Relaxed surfaces of Gd3Pd2Tl3 (P-62m)

Miller indices refer to the conventional cell with roughly a = 7.8 Å, c = 3.7 Å. A slab's termination, or an adsorbate's site, needn't be the most stable one. Unless it was free, the lattice is the bulk crystal's, which may come from another functional.

A (0001) slab with Gd6Tl20 beyond the crystal's formula (Gd18Pd8Tl32), relaxed in r2SCAN:
58
Lattice="7.7796 0 0 0 13.4983 0 0 0 26.5068" pbc="T T F"
Tl 3.891 2.239 6.778
Tl 0.001 4.51 6.778
Tl 0.001 8.988 6.778
Tl 3.891 11.259 6.778
Tl 6.02 0 7.864
Tl 0.904 1.569 7.897
Tl 4.794 5.18 7.897
Tl 2.13 6.749 7.864
Tl 4.794 8.318 7.897
Tl 0.904 11.929 7.897
Gd 3.281 0 9.566
Gd 6.131 2.816 9.595
Gd 2.241 3.933 9.595
Gd 7.171 6.749 9.566
Gd 2.241 9.565 9.595
Gd 6.131 10.682 9.595
Tl 5.933 0 11.416
Tl 0.924 1.606 11.411
Pd 3.876 2.254 11.382
Pd 7.766 4.495 11.382
Tl 4.814 5.143 11.411
Tl 2.043 6.749 11.416
Tl 4.814 8.355 11.411
Pd 7.766 9.003 11.382
Pd 3.876 11.245 11.382
Tl 0.924 11.893 11.411
Gd 3.231 0 13.253
Gd 6.157 2.802 13.253
Gd 2.267 3.947 13.253
Gd 7.121 6.749 13.253
Gd 2.267 9.551 13.253
Gd 6.157 10.696 13.253
Tl 5.933 0 15.091
Tl 0.924 1.606 15.096
Pd 3.876 2.254 15.125
Pd 7.766 4.495 15.125
Tl 4.814 5.143 15.096
Tl 2.043 6.749 15.091
Tl 4.814 8.355 15.096
Pd 7.766 9.003 15.125
Pd 3.876 11.245 15.125
Tl 0.924 11.893 15.096
Gd 3.281 0 16.94
Gd 6.131 2.816 16.912
Gd 2.241 3.933 16.912
Gd 7.171 6.749 16.94
Gd 2.241 9.565 16.912
Gd 6.131 10.682 16.912
Tl 6.02 0 18.643
Tl 0.904 1.569 18.61
Tl 4.794 5.18 18.61
Tl 2.13 6.749 18.643
Tl 4.794 8.318 18.61
Tl 0.904 11.929 18.61
Tl 3.891 2.239 19.728
Tl 0.001 4.51 19.728
Tl 0.001 8.988 19.728
Tl 3.891 11.259 19.728

A (0001) slab with Gd3Tl15 beyond the crystal's formula (Gd18Pd10Tl30), relaxed in r2SCAN:
58
Lattice="7.7796 0 0 0 13.4983 0 0 0 26.5068" pbc="T T F"
Tl 0.018 8.963 6.707
Tl 0.041 4.517 6.788
Tl 3.862 11.242 7.242
Tl 5.93 0.137 7.69
Tl 1.005 1.597 7.774
Tl 4.787 5.069 7.777
Pd 3.898 2.267 7.858
Tl 2.156 6.741 7.9
Tl 4.814 8.269 7.885
Tl 0.827 11.975 7.888
Gd 3.239 0.074 9.574
Gd 6.157 2.764 9.586
Gd 2.302 3.913 9.588
Gd 7.147 6.734 9.556
Gd 2.185 9.553 9.567
Gd 6.161 10.701 9.573
Pd 3.873 11.235 11.302
Tl 0.928 1.615 11.439
Pd 3.899 2.252 11.425
Pd 7.773 4.504 11.364
Tl 4.82 5.132 11.404
Tl 2.037 6.755 11.444
Tl 4.806 8.354 11.411
Pd 7.751 8.995 11.383
Tl 0.922 11.894 11.438
Tl 5.923 13.49 11.408
Gd 7.12 6.719 13.246
Gd 2.293 9.571 13.238
Gd 6.135 10.705 13.243
Gd 6.182 2.822 13.269
Gd 2.245 3.956 13.264
Gd 3.231 13.468 13.261
Tl 5.927 0.005 15.063
Tl 0.917 1.605 15.096
Pd 3.861 2.246 15.124
Tl 4.812 5.145 15.071
Tl 2.034 6.741 15.099
Tl 4.818 8.364 15.068
Pd 0.009 9 15.083
Pd 3.883 11.254 15.144
Tl 0.931 11.88 15.103
Pd 7.763 4.485 15.204
Gd 6.075 2.804 16.94
Gd 2.271 3.952 16.934
Gd 7.129 6.822 16.933
Gd 2.267 9.513 16.922
Gd 6.193 10.662 16.92
Gd 3.258 13.484 16.951
Tl 0.925 1.521 18.623
Tl 4.717 5.224 18.621
Pd 0.01 9.015 18.649
Tl 6.045 13.492 18.607
Tl 4.896 8.344 18.733
Tl 0.896 11.819 18.73
Tl 2.042 6.885 18.816
Tl 7.752 4.494 19.267
Tl 3.931 11.266 19.708
Tl 3.908 2.213 19.804

A (0001) slab with Pd4Tl18 beyond the crystal's formula (Gd12Pd12Tl30), relaxed in r2SCAN:
54
Lattice="7.7796 0 0 0 13.4983 0 0 0 26.5068" pbc="T T F"
Tl 3.23 0 7.699
Tl 6.168 2.799 7.704
Tl 2.278 3.95 7.704
Tl 7.12 6.749 7.699
Tl 2.278 9.548 7.704
Tl 6.168 10.699 7.704
Pd 3.887 2.251 9.495
Pd 7.777 4.498 9.495
Pd 7.777 9 9.495
Pd 3.887 11.247 9.495
Tl 5.964 0 9.704
Tl 0.912 1.578 9.708
Tl 4.802 5.171 9.708
Tl 2.075 6.749 9.704
Tl 4.802 8.327 9.708
Tl 0.912 11.92 9.708
Gd 3.243 0 11.389
Gd 6.154 2.812 11.389
Gd 2.265 3.938 11.389
Gd 7.133 6.749 11.389
Gd 2.265 9.561 11.389
Gd 6.154 10.687 11.389
Tl 5.92 0 13.253
Tl 0.928 1.616 13.253
Pd 3.886 2.249 13.253
Pd 7.776 4.5 13.253
Tl 4.818 5.133 13.253
Tl 2.031 6.749 13.253
Tl 4.818 8.366 13.253
Pd 7.776 8.998 13.253
Pd 3.886 11.249 13.253
Tl 0.928 11.882 13.253
Gd 3.243 0 15.118
Gd 6.154 2.812 15.118
Gd 2.265 3.938 15.118
Gd 7.133 6.749 15.118
Gd 2.265 9.561 15.118
Gd 6.154 10.687 15.118
Tl 5.964 0 16.803
Tl 0.912 1.578 16.799
Tl 4.802 5.171 16.799
Tl 2.075 6.749 16.803
Tl 4.802 8.327 16.799
Tl 0.912 11.92 16.799
Pd 3.887 2.251 17.012
Pd 7.777 4.498 17.012
Pd 7.777 9 17.012
Pd 3.887 11.247 17.012
Tl 3.23 0 18.807
Tl 6.168 2.799 18.803
Tl 2.278 3.95 18.803
Tl 7.12 6.749 18.807
Tl 2.278 9.548 18.803
Tl 6.168 10.699 18.803

A (0001) slab with Gd6Tl12 beyond the crystal's formula (Gd18Pd8Tl24), relaxed in r2SCAN:
50
Lattice="7.7796 0 0 0 13.4983 0 0 0 26.5068" pbc="T T F"
Tl 6.042 0 7.969
Tl 0.895 1.543 7.965
Tl 4.785 5.206 7.965
Tl 2.153 6.749 7.969
Tl 4.785 8.292 7.965
Tl 0.895 11.955 7.965
Gd 3.286 0 9.555
Gd 6.132 2.831 9.567
Gd 2.242 3.918 9.567
Gd 7.176 6.749 9.555
Gd 2.242 9.58 9.567
Gd 6.132 10.667 9.567
Tl 0.924 1.611 11.447
Pd 3.879 2.25 11.356
Pd 7.768 4.5 11.356
Tl 4.814 5.138 11.447
Tl 4.814 8.36 11.447
Pd 7.768 8.999 11.356
Pd 3.879 11.249 11.356
Tl 0.924 11.887 11.447
Tl 5.925 0 11.458
Tl 2.036 6.749 11.458
Gd 3.218 0 13.253
Gd 6.162 2.795 13.253
Gd 2.272 3.954 13.253
Gd 7.108 6.749 13.253
Gd 2.272 9.544 13.253
Gd 6.162 10.704 13.253
Tl 5.925 0 15.049
Tl 2.036 6.749 15.049
Tl 0.924 1.611 15.06
Tl 4.814 5.138 15.06
Tl 4.814 8.36 15.06
Tl 0.924 11.887 15.06
Pd 3.879 2.25 15.151
Pd 7.768 4.5 15.151
Pd 7.768 8.999 15.151
Pd 3.879 11.249 15.151
Gd 6.132 2.831 16.94
Gd 2.242 3.918 16.94
Gd 2.242 9.58 16.94
Gd 6.132 10.667 16.94
Gd 3.286 0 16.952
Gd 7.176 6.749 16.952
Tl 6.042 0 18.538
Tl 0.895 1.543 18.542
Tl 4.785 5.206 18.542
Tl 2.153 6.749 18.538
Tl 4.785 8.292 18.542
Tl 0.895 11.955 18.542

A (0001) slab with Tl10 beyond the crystal's formula (Gd18Pd12Tl28), relaxed in r2SCAN:
58
Lattice="7.7796 0 0 0 13.4983 0 0 0 26.5068" pbc="T T F"
Tl 0.004 4.491 7.184
Tl 3.894 11.24 7.184
Tl 5.954 0.117 7.732
Tl 2.064 6.866 7.732
Tl 1.015 1.539 7.752
Tl 4.717 5.106 7.759
Tl 4.905 8.288 7.752
Tl 0.828 11.855 7.759
Pd 3.888 2.257 7.856
Pd 7.778 9.006 7.856
Gd 3.231 0.04 9.558
Gd 6.123 2.768 9.567
Gd 2.309 3.934 9.563
Gd 7.121 6.789 9.558
Gd 2.233 9.517 9.567
Gd 6.199 10.683 9.563
Pd 7.775 4.499 11.317
Pd 3.885 11.248 11.317
Tl 5.923 -0.001 11.435
Tl 0.927 1.614 11.429
Pd 3.885 2.248 11.392
Tl 4.821 5.135 11.431
Tl 2.034 6.748 11.435
Tl 4.817 8.363 11.429
Pd 7.775 8.997 11.392
Tl 0.931 11.884 11.431
Gd 6.193 2.825 13.253
Gd 2.238 3.959 13.253
Gd 7.125 6.713 13.253
Gd 2.304 9.574 13.253
Gd 6.128 10.708 13.253
Gd 3.235 13.462 13.253
Tl 5.923 -0.001 15.071
Tl 0.927 1.614 15.077
Pd 3.885 2.248 15.115
Tl 4.821 5.135 15.076
Tl 2.034 6.748 15.071
Tl 4.817 8.363 15.077
Pd 7.775 8.997 15.115
Tl 0.931 11.884 15.076
Pd 7.775 4.499 15.19
Pd 3.885 11.248 15.19
Gd 3.231 0.04 16.949
Gd 6.123 2.768 16.94
Gd 2.309 3.934 16.944
Gd 7.121 6.789 16.949
Gd 2.233 9.517 16.94
Gd 6.199 10.683 16.944
Pd 3.888 2.257 18.65
Tl 4.717 5.106 18.748
Pd 7.778 9.006 18.65
Tl 0.828 11.855 18.748
Tl 5.954 0.117 18.775
Tl 1.015 1.539 18.754
Tl 2.064 6.866 18.775
Tl 4.905 8.288 18.754
Tl 0.004 4.491 19.322
Tl 3.894 11.24 19.322

A (0001) slab with Pd2Tl8 beyond the crystal's formula (Gd18Pd14Tl26), relaxed in r2SCAN:
58
Lattice="7.7796 0 0 0 13.4983 0 0 0 26.5068" pbc="T T F"
Tl 3.895 11.24 7.267
Tl 1.008 1.77 7.612
Tl 4.915 5.024 7.597
Tl 1.906 6.741 7.595
Tl 5.993 0.122 7.757
Tl 4.836 8.218 7.771
Pd 7.76 8.966 7.838
Tl 0.83 11.855 7.761
Pd 3.894 2.292 7.882
Pd 0.016 4.518 7.898
Gd 3.18 0.079 9.535
Gd 6.205 10.659 9.545
Gd 6.2 2.783 9.57
Gd 2.327 4.023 9.562
Gd 7.096 6.746 9.569
Gd 2.212 9.449 9.55
Pd 3.871 11.241 11.239
Tl 0.943 1.637 11.426
Pd 3.893 2.259 11.366
Pd 0.01 4.504 11.358
Pd 7.766 8.99 11.392
Tl 0.939 11.874 11.413
Tl 5.911 13.487 11.412
Tl 4.828 5.13 11.468
Tl 2.015 6.751 11.459
Tl 4.806 8.367 11.459
Gd 2.291 9.564 13.247
Gd 6.138 10.711 13.234
Gd 3.233 13.472 13.22
Gd 6.181 2.815 13.26
Gd 2.249 3.962 13.272
Gd 7.123 6.723 13.286
Tl 5.905 0.001 15.047
Tl 0.917 1.618 15.048
Tl 0.939 11.879 15.039
Pd 3.877 2.241 15.114
Tl 4.829 5.125 15.094
Tl 2.022 6.738 15.095
Tl 4.833 8.386 15.08
Pd 0.003 9.008 15.141
Pd 3.899 11.253 15.148
Pd 7.761 4.492 15.268
Gd 2.311 9.532 16.937
Gd 6.217 10.773 16.944
Gd 3.206 13.495 16.937
Gd 6.102 2.7 16.956
Gd 2.316 3.91 16.961
Gd 7.07 6.829 16.972
Pd 0.004 9.042 18.625
Pd 3.906 11.268 18.609
Tl 0.946 1.469 18.735
Pd 3.87 2.216 18.669
Tl 4.719 5.105 18.746
Tl 2.103 6.872 18.75
Tl 4.897 8.52 18.895
Tl 1.025 11.774 18.91
Tl 5.796 13.49 18.912
Tl 0.005 4.491 19.235
